Relaxed point defects in Mg3SSe2 (I-4m2)

Each is one defect in a periodic cell, named by the atoms that it adds and removes. Nearby atoms may have rearranged, and its site needn't be the most stable one. Unless it was free, the lattice is the bulk crystal's, which may come from another functional.

One Mg vacancy (Mg29S10Se20, net moment 2 μB), relaxed in r2SCAN+rVV10:
59
Lattice="6.1931 2.0644 8.732 0 -8.2575 -17.464 16.515 16.515 17.464" pbc="T T T"
Se 2.04 -6.213 -14.582
Se 4.155 -4.132 -11.609
S 6.195 -6.186 -8.728
S 6.204 -2.04 -8.707
Mg 2.047 -4.157 -7.442
Mg 6.174 -4.121 -7.366
Se 4.08 -4.072 -5.886
Se 8.259 0.02 -5.854
Mg 8.261 -2.062 -4.365
Mg 4.1 -1.982 -4.385
Mg 8.329 2.097 -4.355
Se 6.175 -2.04 -2.882
Se 10.456 2.065 -2.888
Mg 2.067 -0.008 -1.358
Mg 6.197 0.019 -1.367
Mg 10.357 0.004 -1.368
Mg 10.312 4.131 -1.376
S 4.136 -0.028 -0.003
S 8.275 0.01 -0.024
S 12.372 4.15 -0.011
Mg 12.381 6.244 1.31
Mg 4.128 2.002 1.403
Mg 8.258 2.063 1.356
Mg 12.383 2.103 1.37
Mg 16.513 6.224 1.401
Se 10.327 6.426 2.825
Se 6.207 1.92 2.89
Se 10.316 2.21 2.882
Se 14.416 6.23 2.864
Mg 14.222 8.303 4.35
Mg 6.233 4.046 4.36
Mg 10.353 4.333 4.388
Mg 18.501 8.231 4.387
Se 16.363 8.25 5.829
Se 8.287 4.146 5.894
Se 12.435 4.168 5.877
Se 12.105 8.251 5.885
Mg 16.478 10.322 7.328
Mg 20.673 10.301 7.333
Mg 8.303 6.192 7.438
Mg 12.347 6.209 7.415
S 18.584 10.323 8.631
S 14.448 6.193 8.727
S 14.398 10.303 8.655
S 10.335 6.154 8.83
Mg 10.341 8.256 10.131
Mg 14.46 8.282 10.052
Se 16.514 12.13 11.539
Se 12.434 8.206 11.607
Mg 12.596 10.287 13.095
Mg 16.486 14.228 13.089
Se 18.547 14.441 14.592
Se 14.695 10.306 14.651
Mg 14.475 12.373 16.147
Mg 18.491 12.383 16.107
S 16.498 12.409 17.544
Mg 20.639 14.394 18.782
Se 18.604 14.428 20.336
Se 20.607 16.467 23.323
